Relaxed structures from a DFT study of B on C's site at the Si core of the basal 90° Shockley partial in SiC (P63mc)

They can include metastable forms and reference structures, such as a clean host or a free molecule. Learned potentials proposed many of the starting structures, and made any amorphous part.

The defect in the dipole's cell (BC447Si448, charge -1), relaxed in r2SCAN:
896
Lattice="19.5304 -20.1947 -1.4829 17.7455 20.1947 1.5496 0 0 12.3107" pbc="T T T"
C 7.012 -2.978 -0.082
Si 5.333 -2.253 -0.096
C 19.099 -17.971 -0.001
Si 20.896 -17.347 -0.013
C 20.981 -15.452 0.004
C 15.684 -15.427 0.018
Si 17.457 -14.804 0.014
Si 22.773 -14.828 0.004
C 17.498 -12.909 0.025
C 22.814 -12.923 0.025
Si 15.734 -12.279 0.029
Si 21.041 -12.287 0.026
Si 26.389 -12.316 0.044
C 10.43 -10.412 0.031
C 15.736 -10.397 0.039
C 21.053 -10.391 0.038
C 26.4 -10.401 0.047
Si 13.963 -9.779 0.041
Si 19.274 -9.759 0.041
Si 24.621 -9.749 0.043
C 8.649 -7.948 0.006
C 24.62 -7.835 0.049
Si 10.422 -7.356 0.039
C 31.818 -5.324 0.045
Si 6.936 -4.851 -0.03
Si 28.218 -4.621 0.048
C 33.742 -2.816 0.028
C 28.259 -2.709 0.042
Si 31.973 -2.155 0.032
C 13.943 -7.9 0.052
C 19.254 -7.863 0.053
C 29.977 -7.835 0.053
Si 15.699 -7.259 0.057
Si 21.028 -7.228 0.052
Si 26.405 -7.182 0.05
C 10.414 -5.506 0.061
C 15.647 -5.375 0.075
C 20.976 -5.337 0.061
C 26.401 -5.269 0.052
Si 12.141 -4.818 0.08
Si 17.397 -4.727 0.072
Si 22.75 -4.688 0.058
C 12.085 -2.933 0.124
C 17.28 -2.835 0.085
C 22.638 -2.795 0.062
Si 15.485 -2.219 0.105
Si 20.811 -2.187 0.07
Si 26.386 -2.121 0.052
C 15.255 -0.334 0.13
C 20.594 -0.303 0.074
B 26.447 -0.155 0.058
Si 18.782 0.323 0.087
Si 10.322 -2.407 0.153
Si 13.429 0.278 0.184
C 9.897 -0.574 0.45
C 8.309 -0.558 1.103
Si 7.891 -2.391 1.443
C 2.93 -0.318 1.434
Si 4.757 0.293 1.378
C 4.936 2.183 1.44
Si 6.776 2.767 1.442
Si 18.236 -17.335 1.54
C 23.655 -15.472 1.539
Si 20.106 -14.813 1.547
Si 7.768 -7.349 1.539
C 7.781 -5.492 1.523
C 4.438 -2.874 1.456
Si 2.712 -2.213 1.466
C 29.613 -0.207 1.529
Si 36.68 0.331 1.543
Si 31.402 0.379 1.549
C 6.819 4.675 1.496
Si 10.431 10.433 1.543
C 15.801 12.308 1.538
C 21.1 12.286 1.537
Si 17.584 12.932 1.534
Si 22.872 12.889 1.537
Si 12.244 12.97 1.536
C 17.645 14.824 1.519
C 22.909 14.766 1.516
Si 14.102 15.482 1.523
Si 19.435 15.453 1.511
C 19.555 17.35 1.485
Si 17.81 17.995 1.495
C 18.324 -15.442 1.55
Si 14.831 -14.776 1.561
C 14.858 -12.892 1.568
C 20.15 -12.914 1.562
C 25.488 -12.948 1.577
Si 13.091 -12.273 1.57
Si 18.381 -12.284 1.566
Si 23.712 -12.296 1.568
C 13.089 -10.405 1.577
C 18.389 -10.394 1.578
C 23.726 -10.391 1.579
Si 11.314 -9.806 1.573
Si 16.614 -9.766 1.581
Si 21.944 -9.754 1.579
Si 27.293 -9.751 1.589
C 11.304 -7.943 1.579
C 16.591 -7.875 1.593
C 21.932 -7.85 1.589
C 27.3 -7.827 1.591
Si 13.056 -7.298 1.593
Si 18.356 -7.242 1.594
Si 23.713 -7.207 1.588
Si 29.086 -7.184 1.597
C 13.021 -5.423 1.615
C 18.3 -5.354 1.606
C 23.677 -5.31 1.592
C 29.107 -5.264 1.598
Si 9.544 -4.917 1.601
Si 14.756 -4.752 1.618
Si 20.061 -4.711 1.601
Si 30.932 -4.67 1.587
Si 25.463 -4.641 1.589
C 14.653 -2.859 1.644
C 19.94 -2.82 1.606
C 31.016 -2.771 1.581
C 25.391 -2.742 1.582
Si 18.133 -2.201 1.62
Si 34.67 -2.187 1.565
Si 23.531 -2.148 1.586
Si 29.225 -2.079 1.575
C 17.922 -0.316 1.626
C 23.295 -0.264 1.576
C 34.881 -0.293 1.557
Si 21.459 0.343 1.592
C 10.51 2.084 1.645
C 15.94 2.202 1.629
C 21.261 2.234 1.597
C 31.572 2.271 1.564
C 26.429 2.422 1.637
Si 12.304 2.768 1.638
Si 17.704 2.838 1.61
Si 22.999 2.885 1.596
Si 33.348 2.877 1.56
Si 28.161 3.033 1.596
C 12.237 4.671 1.596
C 17.615 4.727 1.59
C 22.924 4.769 1.582
C 28.179 4.88 1.575
Si 8.626 5.286 1.559
Si 14.021 5.33 1.592
Si 19.381 5.367 1.583
Si 24.67 5.433 1.578
Si 29.946 5.452 1.576
C 8.636 7.216 1.553
C 13.993 7.237 1.572
C 19.339 7.26 1.57
C 24.644 7.306 1.571
C 29.955 7.323 1.579
Si 12.205 7.862 1.566
Si 17.559 7.88 1.569
Si 22.871 7.897 1.569
Si 28.18 7.923 1.578
C 12.208 9.773 1.551
C 17.551 9.771 1.555
C 22.857 9.77 1.558
Si 15.777 10.407 1.552
Si 21.089 10.399 1.553
Si 26.398 10.383 1.567
C 9.559 -3.086 1.664
Si 12.87 -2.26 1.671
Si 16.11 0.308 1.655
C 12.578 -0.378 1.752
Si 10.706 0.185 1.887
Si 26.707 0.593 1.898
Si 7.491 0.207 2.752
C 5.619 -0.359 2.887
Si 6.936 -4.851 3.047
C 7.012 -2.978 2.996
Si 5.333 -2.253 2.982
Si 2.069 0.321 2.984
C 7.684 2.104 2.971
C 2.238 2.212 3.003
Si 4.052 2.825 2.989
Si 5.928 5.331 3.037
Si 22.07 15.424 3.047
C 16.897 17.362 3.04
C 19.097 -17.971 3.076
Si 20.895 -17.347 3.064
C 20.981 -15.452 3.082
C 15.687 -15.425 3.096
Si 17.458 -14.803 3.093
Si 22.773 -14.828 3.082
C 17.499 -12.908 3.104
C 22.814 -12.923 3.102
Si 15.735 -12.277 3.108
Si 21.04 -12.287 3.103
Si 26.388 -12.316 3.122
C 10.429 -10.413 3.109
C 15.737 -10.396 3.118
C 21.053 -10.392 3.115
C 26.4 -10.4 3.125
Si 13.964 -9.779 3.118
Si 19.274 -9.759 3.119
Si 24.62 -9.748 3.12
C 8.649 -7.948 3.084
C 13.943 -7.899 3.13
C 19.254 -7.862 3.13
C 24.618 -7.833 3.127
C 29.978 -7.835 3.137
Si 10.422 -7.356 3.117
Si 15.699 -7.258 3.135
Si 21.027 -7.228 3.129
Si 26.403 -7.178 3.128
C 10.414 -5.506 3.139
C 20.975 -5.336 3.137
C 26.389 -5.261 3.131
C 31.818 -5.323 3.127
Si 17.397 -4.726 3.149
Si 22.748 -4.686 3.13
Si 28.184 -4.577 3.126
C 22.636 -2.791 3.124
C 33.739 -2.814 3.108
C 28.174 -2.605 3.117
Si 20.807 -2.182 3.138
Si 31.968 -2.152 3.115
Si 26.219 -2.072 3.145
C 20.584 -0.299 3.129
C 32.226 -0.265 3.093
Si 34.023 0.346 3.093
Si 28.814 0.564 3.056
C 18.606 2.217 3.147
C 34.197 2.238 3.097
C 23.858 2.268 3.141
C 29.02 2.419 3.118
Si 9.544 2.691 3.137
Si 20.36 2.852 3.135
Si 30.767 2.948 3.114
C 9.527 4.624 3.116
C 14.936 4.709 3.134
C 20.276 4.741 3.122
C 30.815 4.823 3.111
C 25.538 4.851 3.128
Si 11.321 5.295 3.127
Si 16.711 5.353 3.126
Si 22.032 5.387 3.119
Si 27.298 5.469 3.119
C 11.311 7.217 3.107
C 16.672 7.252 3.11
C 21.995 7.274 3.109
C 27.294 7.332 3.116
Si 9.531 7.863 3.093
Si 14.886 7.871 3.108
Si 20.22 7.886 3.106
Si 25.519 7.915 3.112
C 9.539 9.783 3.083
C 14.883 9.77 3.093
C 20.207 9.77 3.094
C 25.511 9.778 3.105
Si 13.106 10.414 3.089
Si 18.438 10.405 3.091
Si 23.738 10.389 3.096
C 13.129 12.324 3.078
C 18.458 12.3 3.076
C 23.74 12.263 3.08
Si 14.92 12.943 3.075
Si 20.234 12.92 3.072
C 14.978 14.838 3.064
C 20.29 14.809 3.053
Si 16.779 15.465 3.056
C 15.648 -5.374 3.152
Si 12.142 -4.818 3.158
C 12.086 -2.933 3.202
C 17.281 -2.834 3.161
Si 10.322 -2.407 3.231
Si 15.486 -2.219 3.182
C 15.256 -0.334 3.205
C 25.778 -0.237 3.246
Si 18.777 0.324 3.153
Si 24.03 0.371 3.171
C 13.246 2.17 3.187
Si 15.021 2.817 3.165
Si 25.558 2.991 3.155
Si 13.43 0.278 3.261
C 9.898 -0.574 3.527
C 8.31 -0.558 4.18
C 4.437 -2.874 4.534
Si 7.892 -2.391 4.521
Si 2.712 -2.213 4.543
C 2.929 -0.318 4.512
Si 4.756 0.293 4.456
C 4.936 2.183 4.518
Si 6.776 2.767 4.52
Si 18.237 -17.335 4.619
C 23.655 -15.472 4.617
C 18.326 -15.442 4.629
Si 14.826 -14.782 4.637
Si 20.106 -14.813 4.625
C 14.856 -12.895 4.645
C 20.15 -12.914 4.64
Si 13.09 -12.274 4.647
Si 18.382 -12.283 4.644
Si 23.711 -12.295 4.646
Si 11.314 -9.806 4.65
Si 7.768 -7.349 4.617
C 7.781 -5.492 4.6
Si 34.666 -2.186 4.643
Si 29.198 -2.033 4.649
C 34.87 -0.292 4.633
C 29.603 -0.181 4.62
Si 36.674 0.332 4.62
Si 31.386 0.382 4.633
C 31.584 2.273 4.646
Si 33.351 2.878 4.641
C 6.819 4.675 4.574
Si 8.626 5.286 4.637
C 8.636 7.216 4.631
C 13.993 7.237 4.65
C 19.339 7.26 4.647
Si 12.205 7.862 4.644
Si 17.559 7.88 4.646
Si 22.867 7.9 4.647
C 12.208 9.773 4.629
C 17.551 9.771 4.632
C 22.855 9.773 4.636
Si 10.431 10.434 4.623
Si 15.777 10.407 4.629
Si 21.088 10.4 4.631
Si 26.398 10.383 4.644
C 15.801 12.308 4.616
C 21.1 12.287 4.614
Si 17.584 12.932 4.612
Si 22.872 12.889 4.614
Si 12.244 12.971 4.617
C 17.645 14.825 4.597
C 22.909 14.766 4.594
Si 14.1 15.484 4.603
Si 19.435 15.453 4.589
C 19.555 17.35 4.563
Si 17.809 17.996 4.573
C 18.005 19.891 4.561
C 25.487 -12.948 4.654
C 13.089 -10.405 4.654
C 18.389 -10.394 4.655
C 23.726 -10.391 4.656
Si 16.615 -9.764 4.659
Si 21.943 -9.754 4.657
Si 27.292 -9.748 4.666
C 11.304 -7.943 4.656
C 16.591 -7.874 4.671
C 21.929 -7.852 4.667
C 27.298 -7.823 4.667
Si 13.056 -7.297 4.67
Si 18.355 -7.241 4.672
Si 23.709 -7.208 4.666
Si 29.081 -7.17 4.67
C 13.022 -5.423 4.692
C 18.3 -5.353 4.684
C 23.666 -5.312 4.671
C 29.094 -5.237 4.667
Si 9.544 -4.917 4.679
Si 14.756 -4.751 4.696
Si 20.061 -4.71 4.678
Si 30.924 -4.658 4.663
Si 25.447 -4.646 4.671
C 9.559 -3.086 4.742
C 14.656 -2.858 4.721
C 19.941 -2.817 4.682
C 25.342 -2.758 4.674
C 30.996 -2.76 4.653
Si 12.871 -2.26 4.749
Si 18.133 -2.199 4.697
Si 23.481 -2.149 4.676
C 17.921 -0.314 4.701
C 23.156 -0.279 4.678
Si 16.11 0.309 4.731
Si 21.391 0.339 4.683
C 10.51 2.084 4.723
C 15.938 2.202 4.706
C 21.235 2.234 4.678
C 26.415 2.392 4.677
Si 12.305 2.768 4.715
Si 17.702 2.837 4.687
Si 22.975 2.883 4.673
Si 28.157 3.008 4.661
C 12.237 4.67 4.674
C 17.614 4.727 4.667
C 22.914 4.77 4.66
C 28.174 4.867 4.653
Si 14.022 5.33 4.669
Si 19.38 5.366 4.66
Si 24.658 5.443 4.66
Si 29.943 5.446 4.653
C 24.639 7.313 4.652
C 29.953 7.32 4.657
Si 28.179 7.922 4.656
C 12.58 -0.377 4.829
Si 26.583 0.516 4.798
Si 10.708 0.185 4.965
Si 7.492 0.207 5.829
C 5.619 -0.359 5.965
C 7.684 2.104 6.048
Si 20.895 -17.347 6.143
Si 6.936 -4.851 6.125
C 7.012 -2.978 6.073
Si 5.333 -2.253 6.06
Si 2.067 0.321 6.061
C 2.236 2.212 6.08
Si 4.051 2.825 6.066
Si 5.928 5.331 6.115
C 14.978 14.839 6.142
C 20.29 14.809 6.131
Si 22.07 15.424 6.125
Si 16.778 15.466 6.134
C 16.895 17.363 6.118
C 19.097 -17.971 6.155
C 20.981 -15.452 6.16
C 15.687 -15.426 6.174
Si 17.458 -14.803 6.17
Si 22.773 -14.828 6.16
C 17.499 -12.908 6.181
C 22.814 -12.923 6.18
Si 15.735 -12.277 6.184
Si 21.04 -12.287 6.181
Si 26.388 -12.315 6.2
C 10.429 -10.413 6.186
C 15.737 -10.396 6.195
C 21.052 -10.392 6.194
C 26.399 -10.399 6.202
Si 13.964 -9.779 6.195
Si 19.273 -9.76 6.197
Si 24.62 -9.747 6.198
C 8.649 -7.948 6.162
C 13.944 -7.899 6.208
C 19.252 -7.863 6.208
C 24.617 -7.832 6.204
C 29.975 -7.829 6.209
Si 10.422 -7.356 6.194
Si 15.7 -7.258 6.213
Si 21.025 -7.229 6.207
Si 26.402 -7.176 6.206
C 10.414 -5.506 6.216
C 15.649 -5.373 6.23
C 20.97 -5.338 6.216
C 26.385 -5.26 6.208
C 31.814 -5.32 6.201
Si 12.142 -4.818 6.235
Si 17.398 -4.725 6.227
Si 22.741 -4.69 6.213
Si 28.178 -4.563 6.203
C 17.285 -2.832 6.241
C 22.616 -2.799 6.217
C 33.733 -2.812 6.184
C 28.161 -2.587 6.198
Si 20.793 -2.182 6.225
Si 26.194 -2.06 6.211
Si 31.959 -2.149 6.188
C 20.549 -0.3 6.227
C 32.216 -0.263 6.179
C 25.687 -0.239 6.224
Si 18.76 0.324 6.241
Si 34.015 0.347 6.173
Si 23.968 0.368 6.22
Si 28.715 0.526 6.179
C 18.597 2.217 6.229
C 34.201 2.238 6.177
C 23.842 2.267 6.209
C 28.993 2.388 6.191
Si 9.545 2.691 6.215
Si 15.021 2.817 6.244
Si 20.349 2.854 6.216
Si 30.749 2.928 6.186
Si 25.552 2.975 6.204
C 9.528 4.624 6.194
C 14.936 4.709 6.213
C 20.271 4.742 6.202
C 25.536 4.842 6.195
C 30.807 4.811 6.189
Si 11.321 5.295 6.205
Si 16.711 5.353 6.205
Si 22.026 5.387 6.197
Si 27.296 5.464 6.193
C 11.311 7.217 6.184
C 16.672 7.251 6.188
C 21.993 7.274 6.187
C 27.292 7.33 6.193
Si 9.53 7.863 6.171
Si 14.886 7.871 6.186
Si 20.219 7.886 6.185
Si 25.518 7.918 6.189
C 9.537 9.783 6.161
C 14.883 9.77 6.171
C 20.207 9.771 6.172
C 25.512 9.78 6.183
Si 13.106 10.414 6.167
Si 18.438 10.405 6.169
Si 23.738 10.39 6.174
C 13.129 12.324 6.156
C 18.458 12.301 6.153
C 23.74 12.263 6.158
Si 14.921 12.944 6.153
Si 20.234 12.92 6.15
C 12.086 -2.933 6.279
Si 10.322 -2.407 6.309
Si 15.488 -2.218 6.26
C 15.26 -0.333 6.285
Si 13.432 0.278 6.34
C 13.246 2.17 6.266
C 9.898 -0.574 6.605
C 8.31 -0.558 7.258
Si 4.756 0.293 7.533
C 4.437 -2.874 7.611
Si 7.892 -2.391 7.598
Si 2.712 -2.213 7.621
C 2.929 -0.318 7.588
C 4.936 2.183 7.596
Si 6.776 2.767 7.598
C 19.554 17.35 7.64
C 18.001 19.892 7.637
Si 18.235 -17.335 7.698
C 23.655 -15.472 7.694
C 18.324 -15.442 7.707
Si 14.83 -14.777 7.714
Si 20.106 -14.814 7.703
C 14.857 -12.893 7.722
C 20.15 -12.914 7.718
C 25.487 -12.948 7.732
Si 13.091 -12.273 7.723
Si 18.381 -12.284 7.722
Si 23.711 -12.295 7.723
C 13.089 -10.405 7.731
C 18.389 -10.394 7.734
C 23.726 -10.391 7.734
Si 11.314 -9.806 7.727
Si 16.614 -9.765 7.737
Si 21.943 -9.754 7.735
Si 27.292 -9.748 7.744
C 11.304 -7.943 7.734
C 16.591 -7.875 7.749
C 21.929 -7.852 7.744
C 27.298 -7.823 7.744
Si 7.768 -7.349 7.694
Si 13.056 -7.297 7.748
Si 18.355 -7.241 7.75
Si 23.709 -7.208 7.745
Si 29.081 -7.17 7.745
C 7.781 -5.492 7.678
C 29.094 -5.237 7.74
Si 30.924 -4.658 7.737
Si 25.446 -4.647 7.747
C 25.339 -2.759 7.748
C 30.996 -2.761 7.729
Si 34.665 -2.186 7.718
Si 29.198 -2.032 7.737
C 34.868 -0.292 7.711
C 29.606 -0.183 7.737
Si 36.673 0.332 7.698
Si 31.386 0.38 7.726
Si 26.584 0.513 7.661
C 31.584 2.272 7.723
C 26.41 2.395 7.73
Si 22.974 2.883 7.744
Si 33.35 2.878 7.717
Si 28.153 3.006 7.724
C 6.819 4.675 7.651
C 17.614 4.727 7.748
C 22.913 4.771 7.736
C 28.173 4.867 7.73
Si 8.626 5.285 7.715
Si 14.022 5.33 7.747
Si 19.38 5.366 7.741
Si 24.658 5.443 7.73
Si 29.942 5.445 7.728
C 8.635 7.216 7.708
C 13.992 7.238 7.727
C 19.339 7.26 7.726
C 24.639 7.313 7.727
C 29.953 7.32 7.734
Si 12.204 7.862 7.721
Si 17.559 7.88 7.725
Si 22.867 7.9 7.724
Si 28.179 7.921 7.732
C 12.207 9.775 7.706
C 17.551 9.771 7.71
C 22.855 9.773 7.714
Si 10.43 10.437 7.699
Si 15.777 10.407 7.707
Si 21.088 10.4 7.708
Si 26.398 10.382 7.722
C 15.802 12.308 7.693
C 21.1 12.287 7.692
Si 17.585 12.932 7.69
Si 22.872 12.889 7.692
Si 12.243 12.974 7.692
C 17.646 14.825 7.675
C 22.909 14.766 7.671
Si 14.097 15.486 7.678
Si 19.435 15.453 7.666
Si 17.809 17.996 7.65
C 13.022 -5.423 7.77
C 18.3 -5.353 7.763
C 23.665 -5.313 7.751
Si 9.544 -4.917 7.757
Si 14.756 -4.751 7.774
Si 20.061 -4.71 7.76
C 9.559 -3.086 7.819
C 14.656 -2.858 7.799
C 19.941 -2.817 7.771
Si 12.871 -2.26 7.826
Si 18.133 -2.199 7.781
Si 23.479 -2.149 7.756
C 17.922 -0.314 7.793
C 23.149 -0.279 7.76
Si 16.11 0.309 7.816
Si 21.388 0.339 7.767
C 10.51 2.084 7.8
C 15.938 2.202 7.787
C 21.234 2.234 7.756
Si 12.305 2.768 7.793
Si 17.702 2.837 7.77
C 12.237 4.67 7.752
C 12.58 -0.377 7.907
Si 10.707 0.185 8.042
Si 7.491 0.207 8.907
C 5.619 -0.359 9.042
Si 5.333 -2.253 9.137
Si 2.069 0.321 9.138
C 7.684 2.104 9.126
Si 4.052 2.825 9.144
C 19.099 -17.971 9.232
Si 20.896 -17.347 9.22
C 20.981 -15.452 9.238
Si 17.456 -14.804 9.249
Si 22.773 -14.828 9.237
C 8.649 -7.948 9.239
Si 6.936 -4.851 9.202
C 7.012 -2.978 9.151
C 25.756 -0.24 9.195
C 2.238 2.212 9.158
Si 25.554 2.993 9.249
Si 5.928 5.331 9.192
Si 9.53 7.863 9.247
C 9.537 9.783 9.236
C 14.883 9.77 9.248
C 20.207 9.77 9.25
Si 13.106 10.414 9.243
Si 18.438 10.405 9.246
C 13.129 12.324 9.231
C 18.458 12.3 9.231
C 23.74 12.263 9.236
Si 14.921 12.944 9.229
Si 20.234 12.92 9.228
C 14.978 14.839 9.217
C 20.29 14.809 9.209
Si 22.07 15.424 9.202
Si 16.778 15.466 9.211
C 16.895 17.363 9.194
C 15.683 -15.427 9.252
C 17.497 -12.909 9.259
C 22.814 -12.923 9.258
Si 15.733 -12.279 9.263
Si 21.04 -12.287 9.259
Si 26.388 -12.316 9.277
C 10.43 -10.412 9.263
C 15.736 -10.397 9.274
C 21.053 -10.392 9.271
C 26.4 -10.4 9.279
Si 13.963 -9.779 9.273
Si 19.274 -9.759 9.274
Si 24.62 -9.748 9.275
C 13.943 -7.899 9.285
C 19.253 -7.862 9.286
C 24.618 -7.833 9.282
C 29.978 -7.836 9.281
Si 10.422 -7.356 9.272
Si 15.699 -7.258 9.29
Si 21.027 -7.228 9.286
Si 26.403 -7.178 9.284
C 10.414 -5.506 9.294
C 15.648 -5.374 9.308
C 20.975 -5.336 9.296
C 26.389 -5.262 9.284
C 31.818 -5.324 9.274
Si 12.142 -4.818 9.313
Si 17.397 -4.726 9.306
Si 22.748 -4.686 9.296
Si 28.183 -4.577 9.281
C 17.281 -2.834 9.32
C 22.635 -2.791 9.31
C 33.739 -2.814 9.26
C 28.172 -2.602 9.278
Si 15.486 -2.218 9.339
Si 20.806 -2.182 9.312
Si 31.967 -2.153 9.262
Si 26.215 -2.071 9.274
C 20.582 -0.299 9.327
C 32.224 -0.265 9.268
Si 18.776 0.324 9.331
Si 34.021 0.346 9.256
Si 24.018 0.37 9.267
Si 28.79 0.558 9.296
C 13.246 2.17 9.344
C 18.606 2.217 9.311
C 34.196 2.237 9.257
C 23.854 2.269 9.277
C 29.015 2.414 9.261
Si 9.544 2.691 9.292
Si 15.021 2.817 9.323
Si 20.359 2.853 9.298
Si 30.763 2.944 9.258
C 9.527 4.624 9.271
C 14.936 4.709 9.291
C 20.276 4.741 9.282
C 30.814 4.821 9.266
C 25.536 4.853 9.265
Si 11.32 5.295 9.282
Si 16.711 5.353 9.283
Si 22.031 5.387 9.275
Si 27.298 5.468 9.266
C 11.311 7.217 9.262
C 16.672 7.252 9.266
C 21.995 7.274 9.265
C 27.294 7.332 9.271
Si 14.886 7.872 9.264
Si 20.22 7.886 9.263
Si 25.519 7.915 9.267
C 25.511 9.777 9.261
Si 23.738 10.389 9.251
C 12.086 -2.933 9.356
Si 10.322 -2.407 9.386
C 15.257 -0.333 9.365
Si 13.43 0.278 9.418
C 9.898 -0.574 9.682
C 8.31 -0.558 10.335
Si 26.698 0.595 10.523
Si 4.756 0.293 10.611
C 4.437 -2.874 10.689
Si 7.891 -2.391 10.676
Si 2.712 -2.213 10.698
C 2.929 -0.318 10.666
C 4.936 2.183 10.673
Si 6.776 2.767 10.675
C 6.819 4.675 10.729
C 22.909 14.766 10.749
Si 19.435 15.453 10.744
C 19.555 17.35 10.717
Si 17.809 17.995 10.727
C 18.004 19.891 10.713
Si 18.238 -17.335 10.774
C 23.655 -15.472 10.772
C 18.325 -15.443 10.784
Si 14.821 -14.788 10.792
Si 20.106 -14.813 10.78
C 14.852 -12.9 10.8
C 20.15 -12.914 10.795
C 25.488 -12.948 10.809
Si 13.09 -12.271 10.802
Si 18.381 -12.284 10.799
Si 23.712 -12.296 10.801
C 13.089 -10.404 10.809
C 18.389 -10.394 10.811
C 23.726 -10.391 10.812
Si 11.314 -9.805 10.805
Si 16.614 -9.765 10.814
Si 21.944 -9.754 10.812
Si 27.292 -9.751 10.821
C 11.304 -7.943 10.812
C 16.591 -7.875 10.827
C 21.932 -7.85 10.822
C 27.3 -7.827 10.821
Si 7.768 -7.349 10.772
Si 13.056 -7.298 10.826
Si 18.356 -7.242 10.827
Si 23.713 -7.207 10.823
Si 29.086 -7.184 10.818
C 7.781 -5.492 10.756
C 13.021 -5.423 10.848
C 18.3 -5.354 10.84
C 23.676 -5.31 10.83
C 29.107 -5.264 10.809
Si 9.544 -4.917 10.834
Si 20.061 -4.711 10.837
Si 30.932 -4.67 10.812
Si 25.462 -4.642 10.829
C 19.94 -2.82 10.847
C 31.015 -2.771 10.802
C 25.389 -2.744 10.84
Si 34.669 -2.187 10.795
Si 23.529 -2.148 10.847
Si 29.224 -2.077 10.813
C 34.881 -0.293 10.787
C 29.606 -0.205 10.832
Si 36.68 0.331 10.774
Si 31.396 0.378 10.813
C 21.26 2.234 10.838
C 31.57 2.271 10.804
C 26.426 2.425 10.767
Si 17.704 2.838 10.847
Si 22.998 2.886 10.821
Si 33.346 2.877 10.798
Si 28.16 3.03 10.786
C 12.237 4.671 10.829
C 17.615 4.727 10.825
C 22.924 4.77 10.815
C 28.179 4.879 10.808
Si 8.626 5.286 10.792
Si 14.021 5.33 10.825
Si 19.381 5.367 10.818
Si 24.669 5.434 10.813
Si 29.946 5.451 10.804
C 8.636 7.216 10.786
C 13.992 7.237 10.805
C 19.339 7.26 10.804
C 24.644 7.307 10.808
C 29.955 7.323 10.812
Si 12.205 7.862 10.799
Si 17.559 7.88 10.802
Si 22.87 7.897 10.803
Si 28.18 7.923 10.81
C 12.208 9.773 10.783
C 17.551 9.771 10.788
C 22.857 9.77 10.792
Si 10.431 10.434 10.774
Si 15.777 10.407 10.784
Si 21.09 10.399 10.786
Si 26.398 10.383 10.799
C 15.801 12.308 10.77
C 21.1 12.286 10.77
Si 17.584 12.932 10.767
Si 22.872 12.889 10.77
Si 12.244 12.971 10.767
C 17.645 14.825 10.752
Si 14.1 15.484 10.754
Si 14.756 -4.752 10.851
C 9.559 -3.086 10.897
C 14.654 -2.859 10.877
Si 12.87 -2.26 10.904
Si 18.133 -2.201 10.858
C 17.922 -0.316 10.87
C 23.285 -0.264 10.864
Si 16.11 0.309 10.893
Si 21.456 0.343 10.86
C 10.51 2.084 10.878
C 15.94 2.202 10.864
Si 12.304 2.768 10.871
C 12.578 -0.378 10.985
Si 10.706 0.185 11.12
Si 7.491 0.207 11.985
C 5.619 -0.359 12.12
Si 2.07 0.321 12.216
C 7.684 2.104 12.204
C 2.238 2.212 12.235
Si 4.052 2.825 12.222
C 32.249 -0.268 12.335
Si 34.036 0.344 12.329
Si 28.767 0.493 12.339
C 34.2 2.236 12.332
C 28.947 2.357 12.346
Si 30.733 2.919 12.341
C 9.527 4.624 12.349
C 30.795 4.801 12.344
Si 5.928 5.331 12.27
Si 27.305 5.474 12.348
C 11.311 7.217 12.339
C 16.671 7.252 12.343
C 21.996 7.272 12.342
C 27.296 7.335 12.349
Si 9.531 7.863 12.325
Si 14.885 7.872 12.341
Si 20.221 7.885 12.34
Si 25.521 7.917 12.344
C 9.539 9.783 12.314
C 14.883 9.77 12.326
C 20.208 9.77 12.327
C 25.512 9.779 12.338
Si 13.106 10.414 12.321
Si 18.439 10.404 12.324
Si 23.739 10.389 12.329
C 13.129 12.324 12.309
C 18.458 12.3 12.308
C 23.74 12.263 12.313
Si 14.92 12.943 12.307
Si 20.234 12.92 12.305
C 14.978 14.838 12.295
C 20.29 14.809 12.286
Si 22.07 15.424 12.28
Si 16.779 15.465 12.289
C 16.897 17.362 12.272
Si 24.194 0.437 12.37
C 13.246 2.17 12.421
C 18.611 2.216 12.385
C 23.886 2.293 12.364
Si 9.544 2.691 12.37
Si 15.021 2.817 12.399
Si 20.366 2.853 12.372
Si 25.603 2.96 12.358
C 14.936 4.709 12.368
C 20.278 4.741 12.358
C 25.558 4.832 12.352
Si 11.32 5.295 12.36
Si 16.711 5.353 12.36
Si 22.034 5.385 12.353
C 18.006 19.891 13.792
